Crystal record: PdPtGe2S6 (Cm)

This crystal was built from PdSiS3 (C2/m; itself a constructed crystal) by replacing 50% of the Pd by Pt in an ordered pattern, then replacing Si by Ge.

We optimised the atoms and lattice with plane-wave r2SCAN+rVV10 in VASP, keeping the symmetry. We then ran the hybrid HSE06 (VASP) on the result. For comparison we relaxed it with rev-vdW-DF2 (VASP).

Computing times, on virtual CPUs of a shared AMD EPYC server
Method | k-points | One run
r2SCAN+rVV10 (VASP) | 7×7×3 | not given
rev-vdW-DF2 (VASP) | 7×7×3 | not given
r2SCAN-L (VASP) | 7×7×3 | not given
HSE06 (VASP) | 4×4×2 | not given
PBEsol+DMFT (w2dynamics) | 10×10×4 | 22 min on 8 CPUs
One run is the wall time to compute the 10-atom cell from scratch, at fixed geometry with those k-points, plus any analysis of its bands, orbitals and charges, which differs between methods. DMFT's k-points and times are for primitive cells, which can have fewer atoms, and one run covers its bands and all the iterations of its loop.

Spin-orbit coupling is left out of the properties listed below, though the crystal holds Pt. The formation energy's elemental references include the S8 molecule.

The crystal is monoclinic (Cm). Its primitive cell in POSCAR format:
PdPtGe2S6
1.0
0 -3.4719 0
-7.114 1.7359 -0.0929
2.9766 0 -8.642
Ge S Pt Pd
2 6 1 1
Direct
0.584 0.168 0.8085
0.4177 0.8355 0.191
0.8713 0.7426 0.0314
0.1264 0.2527 0.9691
0.6773 0.3545 0.6524
0.3243 0.6485 0.3496
0.5819 0.1637 0.2965
0.4184 0.8369 0.7014
0.8832 0.7665 0.5233
0.1155 0.2309 0.4769

Ge has 4 S at 2.23 to 2.25 Å; Pd has 4 S at 2.34 Å; Pt has 4 S at 2.32 Å.

Property | r2SCAN+rVV10 | HSE06 | rev-vdW-DF2
Band gap (eV) | 1.30 | 2.18 | 1.04
Formation energy (eV/atom) | −0.500 | n/a | −0.444
Volume per atom (Å³) | 21.44 | n/a | 21.51
Harmonic-mean electron mass (m_e) | 0.540 | n/a | 0.489
Harmonic-mean hole mass (m_e) | 1.37 | n/a | 1.44

In r2SCAN+rVV10 the gap is indirect; the valence edge is mainly S p and Pt d; the conduction edge is mainly Pd d and S p. Dynamical mean-field theory (PBEsol+DMFT in w2dynamics; U = 5.1 eV and J = 0.7 eV on Pd d; a static U of 3 eV on S p) describes the paramagnet at 600 K. Such results depend on U and J, and a gap is typically 0.6 eV off. The paramagnet is an insulator, whose states are 12% Pd d just below the gap and 36% just above. It has a gap of about 1.1 eV and no large unscreened d moment.